Relaxed point defects in La2SnO5 (Pnma)

Each is one defect in a periodic cell, named by the atoms that it adds and removes. Nearby atoms may have rearranged, and its site needn't be the most stable one. Unless it was free, the lattice is the bulk crystal's, which may come from another functional.

One O vacancy (La32O79Sn16, charge -2), loosely relaxed in r2SCAN:
127
Lattice="7.7286 -7.7924 0 7.7286 7.7924 0 0 0 16.4364" pbc="T T T"
O 6.479 4.897 0.041
O 8.676 -4.91 0.057
O 6.489 -2.971 0.055
O 6.631 0.991 0.145
O 8.659 6.846 0.066
O 12.15 -0.985 0.634
O 12.132 2.929 0.651
O 4.831 -0.917 0.773
O 4.755 2.86 0.764
Sn 12.482 0.972 1.134
Sn 4.763 -2.91 1.183
Sn 12.491 -2.941 1.177
La 8.614 -2.96 1.331
La 8.741 0.975 1.294
La 8.584 4.904 1.347
La 8.42 -6.82 1.421
Sn 4.971 0.977 1.404
O 3.154 -2.879 2.472
O 10.894 -2.945 2.48
O 3.206 0.959 2.453
O 10.945 0.963 2.506
O 13.846 0.98 2.734
O 6.042 -2.969 2.838
O 8.575 -0.972 2.803
O 8.592 2.913 2.814
O 6.064 4.894 2.82
O 8.568 -4.86 2.906
O 8.55 6.812 2.915
O 6.173 0.985 2.997
La 10.611 -4.877 3.967
La 2.859 -0.971 3.982
La 10.568 -0.983 3.986
La 10.6 2.934 3.965
La 6.711 -4.864 4.226
La 6.767 -1.006 4.239
La 14.41 -0.979 4.214
La 6.797 2.948 4.264
O 4.732 2.941 5.35
O 9.933 -2.918 5.426
O 4.719 -0.992 5.352
O 12.401 -0.95 5.397
O 2.241 0.982 5.43
O 9.894 0.983 5.39
O 12.419 2.898 5.396
O 9.932 4.85 5.425
O 7.058 -6.826 5.745
O 7.045 -2.941 5.773
O 7.041 0.964 5.776
O 7.044 4.907 5.774
La 4.747 -2.926 6.834
La 12.474 -2.92 6.833
La 4.768 0.974 6.812
La 12.524 0.975 6.877
Sn 8.668 -6.818 7.035
Sn 8.653 0.974 7.037
Sn 8.655 -2.937 7.052
Sn 8.655 4.887 7.052
O 8.397 -4.882 7.633
O 8.403 -0.981 7.636
O 8.392 2.93 7.628
O 8.408 6.832 7.641
O 10.4 0.976 8.148
O 10.399 -2.929 8.166
O 5.074 -0.979 8.209
O 2.681 0.977 8.17
O 5.075 2.928 8.208
O 10.399 4.875 8.166
O 5.059 -4.851 8.272
O 12.787 -0.993 8.27
O 7.029 -6.818 8.734
O 7.055 0.975 8.724
O 7.093 -2.931 8.767
O 7.095 4.881 8.768
Sn 6.824 -0.973 9.342
Sn 6.825 2.924 9.341
Sn 6.81 -4.877 9.39
Sn 6.81 6.827 9.389
La 2.989 -0.971 9.597
La 10.679 -0.97 9.595
La 2.99 2.922 9.6
La 10.681 2.92 9.597
O 8.429 -4.889 10.637
O 8.428 6.838 10.641
O 8.403 -0.915 10.66
O 8.403 2.868 10.661
O 5.509 -1.019 10.91
O 5.508 2.967 10.907
O 5.54 -4.887 11.013
O 3.009 -2.927 11.028
O 10.733 -2.915 11.025
O 13.264 -0.951 11.008
O 10.771 0.977 11.029
O 3.059 0.974 11.062
La 8.707 -2.899 12.217
La 1.034 0.978 12.221
La 8.713 4.855 12.219
La 5.002 0.975 12.34
La 8.806 0.971 12.312
La 4.855 -2.901 12.447
La 4.853 4.857 12.441
La 12.588 0.975 12.468
O 6.883 -6.819 13.535
O 9.159 -4.782 13.591
O 6.87 -2.848 13.602
O 1.449 -1.05 13.6
O 9.507 -0.997 13.584
O 9.476 2.945 13.608
O 6.874 4.812 13.587
O 6.948 0.965 13.662
O 4.654 2.919 13.747
O 4.634 -0.958 13.752
O 12.297 -0.978 14.002
O 12.289 2.926 14
La 6.877 -4.855 15
La 6.868 6.804 15.004
La 6.671 -0.976 15.14
La 6.708 2.927 15.111
Sn 2.869 -0.795 15.236
Sn 2.877 2.743 15.222
Sn 10.689 -1.033 15.291
Sn 10.69 2.983 15.299
O 10.952 -3.002 15.907
O 3.244 -2.84 15.905
O 10.868 0.973 15.894
O 8.901 -1.021 16.338
O 14.149 0.979 16.406
O 8.91 2.975 16.355

One O vacancy (La32O79Sn16, charge -1, atomic moments summing to 0.9 μB), loosely relaxed in r2SCAN:
127
Lattice="7.7286 -7.7924 0 7.7286 7.7924 0 0 0 16.4364" pbc="T T T"
O 8.79 -4.933 0.013
O 1.045 -0.92 0.019
O 6.499 4.889 0.047
O 6.505 -2.957 0.06
O 6.639 0.987 0.152
O 12.161 -0.998 0.603
O 4.711 -0.886 0.647
O 4.663 2.832 0.637
O 12.144 2.945 0.617
Sn 12.479 0.974 1.123
Sn 12.489 -2.961 1.155
Sn 4.758 -2.885 1.16
La 8.639 -2.955 1.336
La 8.762 0.975 1.301
La 8.62 4.899 1.348
La 8.454 -6.819 1.441
Sn 4.947 0.978 1.373
O 10.897 -2.963 2.462
O 3.159 -2.869 2.458
O 3.206 0.968 2.46
O 10.953 0.966 2.5
O 13.844 0.979 2.725
O 6.027 -2.927 2.82
O 8.577 -0.978 2.795
O 8.587 2.918 2.803
O 6.047 4.861 2.804
O 8.551 -4.853 2.888
O 8.541 6.806 2.893
O 6.143 0.983 2.969
La 10.592 -4.878 3.992
La 2.851 -0.967 3.997
La 10.565 -0.986 3.991
La 10.584 2.936 3.978
La 6.689 -4.856 4.215
La 6.767 -1.001 4.245
La 14.401 -0.987 4.207
La 6.787 2.947 4.261
O 9.927 -2.92 5.423
O 4.717 -0.989 5.362
O 12.402 -0.955 5.397
O 2.228 0.979 5.429
O 9.888 0.979 5.383
O 4.726 2.938 5.361
O 12.412 2.903 5.397
O 9.925 4.858 5.42
O 7.057 -6.824 5.737
O 7.045 -2.943 5.767
O 7.04 0.968 5.774
O 7.044 4.904 5.767
La 4.759 -2.925 6.847
La 12.486 -2.921 6.847
La 4.776 0.974 6.828
La 12.536 0.976 6.881
Sn 8.659 -6.818 7.038
Sn 8.652 0.974 7.04
Sn 8.651 -2.935 7.055
Sn 8.651 4.883 7.054
O 8.392 -4.881 7.646
O 8.401 -0.979 7.645
O 8.391 2.928 7.638
O 8.402 6.829 7.65
O 10.403 0.976 8.145
O 10.398 -2.929 8.165
O 5.067 -0.978 8.237
O 2.674 0.976 8.17
O 5.068 2.926 8.236
O 10.398 4.875 8.164
O 5.057 -4.854 8.281
O 12.785 -0.99 8.279
O 7.054 0.974 8.745
O 7.029 -6.819 8.751
O 7.088 -2.927 8.777
O 7.09 4.877 8.778
Sn 6.808 -4.874 9.396
Sn 6.818 -0.973 9.363
Sn 6.818 2.922 9.363
Sn 6.807 6.822 9.397
La 2.968 -0.973 9.594
La 10.671 -0.971 9.59
La 2.972 2.923 9.597
La 10.673 2.92 9.591
O 8.422 -4.891 10.657
O 8.402 -0.927 10.675
O 8.404 2.876 10.674
O 8.421 6.841 10.659
O 5.538 -4.879 11.025
O 3.011 -2.926 11.038
O 10.738 -2.917 11.036
O 5.516 -1.011 10.953
O 13.264 -0.963 11.023
O 10.772 0.976 11.032
O 5.515 2.961 10.953
O 3.055 0.974 11.065
La 8.711 -2.899 12.213
La 1.032 0.976 12.225
La 8.711 4.851 12.211
La 8.804 0.972 12.297
La 4.854 -2.91 12.449
La 4.977 0.975 12.362
La 4.851 4.862 12.448
La 12.596 0.975 12.458
O 6.891 -6.816 13.557
O 9.23 -4.792 13.615
O 6.873 -2.857 13.605
O 1.498 -1.048 13.616
O 9.498 -0.999 13.59
O 9.473 2.948 13.608
O 6.872 4.814 13.596
O 6.938 0.966 13.659
O 4.581 -0.952 13.83
O 4.589 2.906 13.835
O 12.307 -0.979 14
O 12.302 2.929 14
La 6.88 -4.855 15.004
La 6.869 6.807 15.006
La 6.7 -0.973 15.131
La 6.733 2.921 15.107
Sn 2.879 -0.774 15.216
Sn 2.891 2.727 15.216
Sn 10.698 -1.036 15.283
Sn 10.698 2.989 15.289
O 10.947 -3.035 15.865
O 3.231 -2.803 15.864
O 10.881 0.974 15.884
O 8.918 -1.025 16.338
O 8.924 2.978 16.35
O 14.174 0.98 16.422

F in place of one O atom (FLa32O79Sn16, charge +1), loosely relaxed in r2SCAN:
128
Lattice="7.7286 -7.7924 0 7.7286 7.7924 0 0 0 16.4364" pbc="T T T"
O 6.534 -2.917 0.073
O 6.533 0.974 0.054
O 14.257 0.974 0.073
O 6.534 4.864 0.072
O 4.536 -0.975 0.55
O 12.269 -0.98 0.543
O 4.536 2.921 0.55
O 12.27 2.926 0.544
Sn 4.777 -2.919 1.18
Sn 12.506 -2.927 1.18
Sn 4.784 0.973 1.174
Sn 12.5 0.973 1.174
La 8.677 -6.82 1.338
La 8.671 -2.928 1.359
La 8.648 0.974 1.369
La 8.67 4.873 1.361
O 3.183 -2.921 2.471
O 10.911 -2.929 2.471
O 3.19 0.975 2.473
O 10.902 0.974 2.459
O 8.569 -4.883 2.815
O 6.049 -2.925 2.808
O 8.564 -0.982 2.824
O 6.063 0.972 2.797
O 13.764 0.973 2.808
O 8.561 2.928 2.826
O 6.049 4.874 2.807
O 8.572 6.829 2.815
La 10.564 -4.872 4.031
La 2.841 -0.974 4.027
La 10.57 -0.972 4.017
La 10.565 2.917 4.019
La 6.699 -4.879 4.18
La 6.701 -0.972 4.194
La 14.432 -0.966 4.179
La 6.697 2.918 4.191
O 9.905 -2.914 5.406
O 4.701 -0.977 5.399
O 12.435 -0.967 5.396
O 9.898 0.971 5.401
O 4.699 2.926 5.401
O 12.43 2.912 5.394
O 9.91 4.864 5.41
O 2.227 0.972 5.456
O 7.038 -2.934 5.745
O 7.041 4.878 5.745
O 7.07 -6.818 5.752
O 7.03 0.976 5.751
La 4.814 -2.935 6.846
La 12.546 -2.909 6.851
La 4.788 0.972 6.864
La 12.535 0.975 6.858
Sn 8.632 -2.91 7.027
Sn 8.633 0.974 7.034
Sn 8.634 4.857 7.03
Sn 8.652 -6.82 7.059
O 8.444 -4.857 7.681
O 8.383 -0.972 7.665
O 8.391 2.919 7.668
O 8.435 6.804 7.68
O 10.398 -2.895 8.132
O 10.392 0.97 8.14
O 10.399 4.846 8.137
O 2.661 0.971 8.211
O 5.063 -4.877 8.298
O 5.04 -0.993 8.29
O 12.795 -0.966 8.298
O 5.038 2.938 8.293
O 7.083 -6.817 8.763
O 7.063 -2.924 8.792
O 7.037 0.974 8.772
O 7.06 4.869 8.791
Sn 6.815 -4.874 9.402
Sn 6.794 -0.97 9.402
Sn 6.792 2.917 9.405
Sn 6.82 6.822 9.401
La 10.614 -4.784 9.48
La 2.891 -1.061 9.49
La 10.648 -0.959 9.559
La 10.642 2.902 9.558
O 8.435 -4.898 10.687
O 8.394 -0.98 10.696
O 8.396 2.927 10.696
O 8.438 6.844 10.687
O 3.041 -2.93 11.019
O 10.77 -2.92 11.017
O 13.304 -0.952 11.049
O 5.508 -0.918 11.033
F 3.02 0.977 11.004
O 10.743 0.972 11.035
O 5.517 2.863 11.041
O 5.574 -4.893 11.051
La 8.774 -2.924 12.244
La 8.737 0.974 12.231
La 8.773 4.87 12.243
La 8.657 -6.82 12.28
La 4.912 -2.921 12.4
La 12.578 0.974 12.44
La 4.914 4.866 12.399
La 4.906 0.973 12.509
O 6.873 -6.818 13.625
O 9.464 -4.924 13.579
O 6.909 -2.936 13.609
O 9.401 -0.971 13.626
O 1.736 -0.923 13.579
O 6.869 0.973 13.605
O 9.399 2.918 13.627
O 6.909 4.883 13.609
O 4.568 -0.979 13.973
O 12.262 -0.994 13.955
O 4.568 2.924 13.973
O 12.262 2.94 13.957
La 6.749 -4.862 15.117
La 6.812 -0.988 15.099
La 14.474 -0.982 15.114
La 6.815 2.935 15.099
Sn 2.955 -0.972 15.258
Sn 10.672 -0.976 15.261
Sn 2.954 2.918 15.259
Sn 10.672 2.923 15.262
O 3.192 -2.919 15.873
O 10.92 -2.927 15.873
O 3.202 0.973 15.88
O 10.938 0.974 15.866
O 8.916 -4.868 16.338
O 1.186 -0.979 16.337
O 8.928 -0.974 16.374
O 8.929 2.921 16.376

F in place of one O atom (FLa32O79Sn16, charge -1), loosely relaxed in r2SCAN:
128
Lattice="7.7286 -7.7924 0 7.7286 7.7924 0 0 0 16.4364" pbc="T T T"
O 14.147 0.975 0.007
O 6.65 -3.028 0.129
O 6.57 0.974 0.059
O 6.65 4.976 0.128
O 4.535 -1.208 0.231
O 4.536 3.151 0.236
O 12.092 -1.075 0.57
O 12.092 3.025 0.568
Sn 12.419 0.975 1.079
Sn 4.91 -2.926 1.249
La 8.824 -2.935 1.214
Sn 4.874 0.974 1.199
Sn 4.909 4.874 1.248
La 8.824 4.884 1.214
La 8.549 0.974 1.447
La 8.355 -6.818 1.497
O 10.899 0.975 2.441
O 10.967 -3.004 2.469
O 3.237 -2.839 2.468
O 13.755 0.975 2.733
O 8.623 -1.111 2.819
O 8.623 3.059 2.819
O 8.5 -4.772 2.854
O 6.012 -2.887 2.928
F 2.646 0.976 2.872
O 6.461 0.974 2.903
O 6.015 4.837 2.924
O 8.501 6.721 2.853
La 10.59 -0.955 3.986
La 10.591 2.905 3.985
La 10.481 -4.755 4.119
La 2.753 -1.088 4.117
La 6.677 -4.831 4.236
La 14.406 -1.012 4.234
La 6.805 -0.959 4.282
La 6.806 2.908 4.28
O 4.693 -1.016 5.338
O 9.687 0.975 5.265
O 4.694 2.966 5.339
O 9.891 -2.863 5.444
O 9.893 4.813 5.444
O 12.41 -0.945 5.45
O 12.41 2.893 5.451
O 2.296 0.975 5.569
O 7.109 -6.818 5.734
O 7.047 -2.937 5.793
O 7.047 4.886 5.793
O 6.948 0.975 5.92
La 4.63 0.974 6.778
La 4.822 -2.919 6.914
La 12.551 -2.924 6.915
La 12.641 0.974 6.958
Sn 8.661 -6.818 7.11
Sn 8.642 -2.926 7.091
Sn 8.636 0.975 7.055
Sn 8.642 4.876 7.09
O 8.324 -4.865 7.642
O 8.324 6.813 7.643
O 8.439 -0.98 7.705
O 8.44 2.93 7.704
O 10.445 0.974 8.04
O 10.402 -2.981 8.174
O 5.107 -0.892 8.236
O 5.108 2.841 8.236
O 10.402 4.93 8.174
O 2.634 0.974 8.277
O 5.057 -4.86 8.357
O 12.786 -0.983 8.358
O 6.973 -2.904 8.744
O 6.973 4.853 8.745
O 7.109 -6.818 8.802
O 7.336 0.975 9.017
Sn 6.852 -4.854 9.42
Sn 6.799 -0.961 9.425
Sn 6.799 2.911 9.426
Sn 6.852 6.803 9.421
La 10.576 -0.971 9.548
La 10.575 2.919 9.548
La 3.047 -0.966 9.688
La 3.047 2.914 9.688
O 8.481 -4.732 10.657
O 8.366 -1.156 10.742
O 8.366 3.105 10.744
O 8.481 6.681 10.658
O 3.173 -3.001 11.042
O 10.903 -2.843 11.043
O 5.446 -0.886 10.969
O 10.631 0.974 10.969
O 5.446 2.834 10.969
O 5.678 -5.056 11.092
O 13.406 -0.789 11.093
O 2.918 0.975 11.126
La 8.495 -6.818 12.061
La 8.535 0.974 12.122
La 5.142 -2.964 12.282
La 5.143 4.911 12.284
La 9.031 -2.891 12.445
La 9.033 4.84 12.448
La 12.403 0.974 12.53
La 4.639 0.974 12.662
O 9.455 -0.736 13.543
O 9.452 2.682 13.544
O 6.763 -6.818 13.595
O 9.227 -5.012 13.613
O 7.046 -2.877 13.639
O 1.497 -0.828 13.613
O 6.748 0.974 13.635
O 7.047 4.825 13.639
O 4.477 -1.244 13.796
O 4.479 3.192 13.799
O 12.299 -1.088 13.971
O 12.297 3.037 13.969
La 6.923 -4.894 14.988
La 6.924 6.842 14.988
Sn 2.926 -0.952 15.147
La 6.719 -0.981 15.106
O 3.561 0.974 15.075
Sn 2.927 2.901 15.148
La 6.721 2.929 15.105
Sn 10.639 -0.956 15.205
Sn 10.639 2.904 15.205
O 10.313 -2.922 15.521
O 10.303 4.871 15.511
O 11.102 0.974 15.777
O 8.885 -0.84 16.339
O 8.886 2.787 16.34
O 9.027 -5.128 16.414
O 1.299 -0.715 16.414

F in place of one O atom (FLa32O79Sn16, atomic moments summing to 0.8 μB), loosely relaxed in r2SCAN:
128
Lattice="7.7286 -7.7924 0 7.7286 7.7924 0 0 0 16.4364" pbc="T T T"
O 14.207 0.973 0.005
O 6.55 -2.93 0.066
O 6.7 0.974 0.052
O 6.55 4.879 0.066
O 4.46 -0.934 0.429
O 4.459 2.882 0.429
O 12.222 -0.985 0.584
O 12.222 2.934 0.583
Sn 4.764 -2.896 1.143
Sn 12.493 -2.948 1.143
Sn 12.492 0.975 1.14
Sn 4.985 0.974 1.16
La 8.706 -2.94 1.327
La 8.748 0.975 1.324
La 8.706 4.887 1.326
La 8.407 -6.817 1.461
O 10.906 -2.963 2.479
O 3.177 -2.879 2.48
O 10.958 0.975 2.507
F 2.945 0.974 2.648
O 13.849 0.974 2.733
O 6.007 -2.889 2.807
O 8.575 -0.999 2.805
O 8.575 2.949 2.807
O 6.007 4.84 2.807
O 8.533 -4.836 2.862
O 6.054 0.974 2.891
O 8.533 6.785 2.862
La 10.559 -0.963 4.025
La 10.559 2.912 4.025
La 10.511 -4.794 4.117
La 2.782 -1.049 4.12
La 6.656 -4.837 4.197
La 6.731 -0.989 4.225
La 14.384 -1.006 4.199
La 6.728 2.938 4.224
O 9.892 -2.903 5.441
O 4.696 -0.992 5.38
O 12.408 -0.953 5.415
O 9.821 0.975 5.352
O 4.694 2.941 5.38
O 12.409 2.901 5.416
O 9.892 4.851 5.442
O 2.234 0.975 5.463
O 7.076 -6.817 5.715
O 7.035 -2.937 5.779
O 7.007 0.975 5.766
O 7.035 4.885 5.779
La 4.774 -2.925 6.887
La 12.502 -2.917 6.886
La 4.767 0.974 6.858
La 12.594 0.973 6.915
Sn 8.627 0.974 7.037
Sn 8.65 -6.818 7.057
Sn 8.626 -2.92 7.092
Sn 8.626 4.87 7.093
O 8.379 -4.875 7.668
O 8.393 -0.967 7.66
O 8.393 2.916 7.66
O 8.379 6.823 7.668
O 10.41 0.975 8.113
O 10.39 -2.932 8.168
O 2.657 0.975 8.192
O 10.39 4.88 8.168
O 5.078 -4.845 8.304
O 5.059 -0.983 8.272
O 12.806 -0.999 8.304
O 5.059 2.933 8.271
O 7.008 -6.818 8.72
O 7.019 0.975 8.741
O 7.111 -2.916 8.839
O 7.111 4.864 8.839
Sn 6.842 -4.885 9.417
Sn 6.785 -0.954 9.413
Sn 6.785 2.902 9.413
Sn 6.842 6.834 9.416
La 2.964 -0.96 9.622
La 10.656 -0.966 9.571
La 2.964 2.908 9.623
La 10.656 2.915 9.572
O 8.435 -4.953 10.706
O 8.406 -0.891 10.666
O 8.406 2.84 10.666
O 8.435 6.901 10.705
O 5.562 -4.859 11.028
O 2.98 -2.944 11.033
O 10.708 -2.899 11.033
O 5.513 -1.008 11.03
O 13.292 -0.985 11.028
O 10.801 0.974 11.041
O 5.514 2.956 11.029
O 3.09 0.974 11.079
La 8.65 -2.907 12.138
La 8.651 4.856 12.138
La 8.798 0.975 12.256
La 4.829 -2.945 12.431
La 12.558 -2.899 12.43
La 12.703 0.974 12.372
La 1.231 0.974 12.482
La 4.85 0.975 12.581
O 6.963 -6.819 13.606
O 6.858 -2.922 13.597
O 9.378 -0.987 13.642
O 6.912 0.975 13.619
O 9.378 2.936 13.643
O 6.858 4.869 13.595
O 9.285 -4.607 13.654
O 1.558 -1.237 13.654
O 4.592 -1.112 13.954
O 12.292 -0.928 13.986
O 12.291 2.876 13.986
O 4.593 3.061 13.954
O 2.972 0.974 14.561
La 6.866 -4.853 15.03
La 6.875 -1.006 15.036
La 6.875 2.954 15.037
La 6.87 6.8 15.028
Sn 2.937 -0.985 15.181
Sn 2.937 2.934 15.18
Sn 10.683 -0.978 15.251
Sn 10.683 2.927 15.251
O 3.147 -2.925 15.897
O 10.876 -2.919 15.896
O 10.882 0.974 15.923
O 9.005 -5.027 16.404
O 8.943 -0.992 16.377
O 1.278 -0.817 16.405
O 8.943 2.94 16.377

F in place of one O atom (FLa32O79Sn16, charge +1), relaxed in HSE06:
128
Lattice="7.7286 -7.7924 0 7.7286 7.7924 0 0 0 16.4364" pbc="T T T"
O 6.515 -2.9 0.046
O 6.614 0.977 0.044
O 14.229 0.975 0.017
O 6.514 4.845 0.045
O 12.257 -0.97 0.559
O 12.253 2.919 0.561
O 4.461 -0.961 0.659
O 4.453 2.91 0.668
Sn 4.862 0.975 1.052
Sn 4.777 -2.926 1.181
Sn 12.506 -2.918 1.181
Sn 12.51 0.974 1.163
La 8.784 0.974 1.298
La 8.469 -6.818 1.391
La 8.647 -2.924 1.373
La 8.645 4.873 1.373
F 3.089 0.971 2.43
O 3.187 -2.943 2.495
O 10.917 -2.896 2.496
O 10.962 0.973 2.498
O 13.863 0.975 2.733
O 6.073 -2.934 2.786
O 8.541 -0.933 2.822
O 5.807 0.975 2.837
O 8.543 2.882 2.822
O 6.074 4.881 2.785
O 8.568 -4.878 2.854
O 8.566 6.826 2.855
La 10.526 -4.791 4.098
La 2.793 -1.053 4.101
La 10.528 -0.961 4.052
La 10.531 2.909 4.05
La 6.686 -4.859 4.208
La 6.659 -0.969 4.164
La 14.41 -0.985 4.205
La 6.662 2.917 4.167
O 9.89 -2.929 5.412
O 4.684 -0.993 5.393
O 12.417 -0.977 5.38
O 2.192 0.976 5.397
O 9.914 0.976 5.429
O 4.687 2.942 5.393
O 12.42 2.926 5.379
O 9.891 4.875 5.413
O 7.046 -6.819 5.742
O 7.049 -2.906 5.74
O 7.047 0.973 5.729
O 7.049 4.857 5.74
La 4.824 -2.925 6.885
La 12.553 -2.919 6.885
La 4.799 0.975 6.856
La 12.518 0.975 6.862
Sn 8.643 -6.818 7.032
Sn 8.633 0.975 7.044
Sn 8.631 -2.918 7.055
Sn 8.631 4.866 7.055
O 8.381 -4.87 7.638
O 8.382 6.819 7.638
O 8.388 -0.972 7.656
O 8.386 2.92 7.656
O 10.392 -2.923 8.142
O 2.663 0.974 8.14
O 10.392 4.872 8.143
O 10.387 0.974 8.153
O 5.071 -4.878 8.276
O 5.072 -0.967 8.277
O 12.799 -0.966 8.276
O 5.072 2.916 8.278
O 7.074 -6.818 8.777
O 7.06 -2.922 8.772
O 7.069 0.974 8.776
O 7.06 4.871 8.772
Sn 6.818 -4.874 9.39
Sn 6.814 -0.97 9.397
Sn 6.814 2.919 9.397
Sn 6.818 6.823 9.391
La 2.942 -0.969 9.565
La 10.663 -0.974 9.56
La 2.941 2.918 9.565
La 10.663 2.922 9.561
O 8.419 -4.871 10.675
O 8.415 -0.978 10.679
O 8.415 2.927 10.679
O 8.419 6.82 10.675
O 5.552 -4.865 11.015
O 3.041 -2.92 11.039
O 10.77 -2.924 11.038
O 5.546 -0.969 11.022
O 13.281 -0.979 11.015
O 3.041 0.975 11.045
O 10.767 0.974 11.041
O 5.547 2.918 11.023
La 8.777 -2.932 12.221
La 1.045 0.975 12.237
La 8.774 0.974 12.221
La 8.776 4.882 12.221
La 4.906 -2.913 12.4
La 4.894 0.975 12.431
La 12.646 0.974 12.386
La 4.905 4.861 12.401
O 6.904 -6.818 13.591
O 9.415 -4.875 13.649
O 6.911 -2.932 13.582
O 1.687 -0.968 13.649
O 6.914 0.973 13.58
O 6.911 4.882 13.581
O 9.38 -0.983 13.657
O 9.376 2.931 13.66
O 4.562 -0.977 14.003
O 12.267 -0.973 13.961
O 4.563 2.926 14.005
O 12.267 2.922 13.961
La 6.809 -4.861 15.049
La 6.883 -0.99 15.021
La 6.889 2.938 15.017
La 6.807 6.809 15.05
Sn 2.948 -0.97 15.279
Sn 10.692 -0.988 15.258
Sn 2.947 2.919 15.279
Sn 10.692 2.937 15.259
O 3.216 -2.91 15.893
O 10.944 -2.933 15.893
O 3.282 0.975 15.887
O 10.893 0.974 15.893
O 8.92 -4.898 16.393
O 8.957 -1.008 16.382
O 1.192 -0.945 16.393
O 8.958 2.957 16.384

F in place of one O atom (FLa32O79Sn16, atomic moments summing to 0.8 μB), loosely relaxed in HSE06:
128
Lattice="7.7286 -7.7924 0 7.7286 7.7924 0 0 0 16.4364" pbc="T T T"
O 14.202 0.974 0.006
O 6.55 -2.938 0.066
O 6.712 0.975 0.052
O 6.549 4.887 0.066
O 4.486 -0.942 0.414
O 4.486 2.89 0.414
O 12.213 -0.987 0.597
O 12.214 2.936 0.596
Sn 4.768 -2.898 1.149
Sn 12.496 -2.946 1.15
Sn 12.49 0.974 1.144
Sn 5.017 0.974 1.158
La 8.718 -2.939 1.333
La 8.767 0.975 1.327
La 8.718 4.888 1.332
La 8.399 -6.818 1.468
O 10.912 -2.978 2.482
O 3.183 -2.866 2.481
O 10.967 0.974 2.518
F 2.916 0.974 2.7
O 13.853 0.974 2.729
O 6.006 -2.889 2.807
O 8.575 -1 2.825
O 8.575 2.949 2.825
O 6.006 4.838 2.807
O 8.521 -4.834 2.876
O 6.067 0.974 2.892
O 8.521 6.782 2.876
La 10.54 -0.958 4.048
La 10.54 2.907 4.048
La 10.483 -4.794 4.148
La 2.755 -1.05 4.148
La 6.642 -4.835 4.198
La 6.711 -0.988 4.224
La 14.37 -1.009 4.2
La 6.711 2.937 4.224
O 4.685 -0.993 5.379
O 12.404 -0.95 5.412
O 9.818 0.975 5.357
O 4.685 2.942 5.379
O 12.404 2.899 5.412
O 9.898 -2.901 5.456
O 2.23 0.974 5.49
O 9.897 4.85 5.456
O 7.073 -6.818 5.724
O 7.038 -2.937 5.776
O 7.004 0.974 5.771
O 7.038 4.885 5.776
La 4.773 -2.926 6.885
La 12.501 -2.917 6.885
La 4.768 0.975 6.86
La 12.607 0.974 6.922
Sn 8.624 0.974 7.036
Sn 8.641 -6.818 7.066
Sn 8.62 -2.917 7.094
Sn 8.62 4.866 7.094
O 8.384 -0.963 7.65
O 8.384 2.912 7.65
O 8.366 -4.873 7.658
O 8.366 6.822 7.658
O 10.406 0.974 8.111
O 10.382 -2.931 8.17
O 2.648 0.974 8.199
O 10.382 4.88 8.17
O 5.082 -4.843 8.294
O 5.061 -0.985 8.264
O 12.811 -1.001 8.294
O 5.061 2.934 8.265
O 7.007 -6.818 8.732
O 7.115 -2.911 8.831
O 7.022 0.974 8.75
O 7.116 4.86 8.832
Sn 6.841 -4.878 9.41
Sn 6.785 -0.953 9.408
Sn 6.785 2.902 9.409
Sn 6.841 6.826 9.411
La 2.961 -0.959 9.62
La 10.652 -0.964 9.563
La 2.96 2.908 9.62
La 10.652 2.913 9.563
O 8.433 -4.925 10.693
O 8.407 -0.902 10.657
O 8.406 2.851 10.657
O 8.433 6.873 10.692
O 5.559 -4.87 11.013
O 3 -2.948 11.034
O 10.729 -2.896 11.034
O 5.514 -0.997 11.015
O 13.288 -0.974 11.014
O 10.791 0.974 11.045
O 5.514 2.946 11.015
O 3.082 0.975 11.075
La 8.69 -2.906 12.151
La 8.786 0.974 12.246
La 8.69 4.855 12.151
La 4.864 -2.938 12.405
La 12.703 0.974 12.357
La 4.863 4.886 12.405
La 1.231 0.975 12.472
La 4.839 0.974 12.578
O 6.961 -6.818 13.593
O 9.292 -4.636 13.648
O 6.876 -2.921 13.586
O 1.562 -1.207 13.648
O 9.376 -0.971 13.649
O 6.899 0.974 13.61
O 9.376 2.92 13.649
O 6.875 4.87 13.586
O 4.587 -1.118 13.939
O 4.587 3.066 13.939
O 12.283 -0.938 13.98
O 12.283 2.887 13.98
O 2.991 0.974 14.583
La 6.861 -4.849 15.025
La 6.871 -1.009 15.036
La 6.872 2.958 15.036
La 6.862 6.798 15.024
Sn 2.939 -0.988 15.176
Sn 10.682 -0.977 15.25
Sn 2.939 2.936 15.177
Sn 10.682 2.926 15.249
O 3.148 -2.926 15.889
O 10.876 -2.917 15.889
O 10.893 0.975 15.918
O 9.007 -5.014 16.408
O 8.948 -0.99 16.383
O 1.279 -0.829 16.408
O 8.948 2.939 16.383
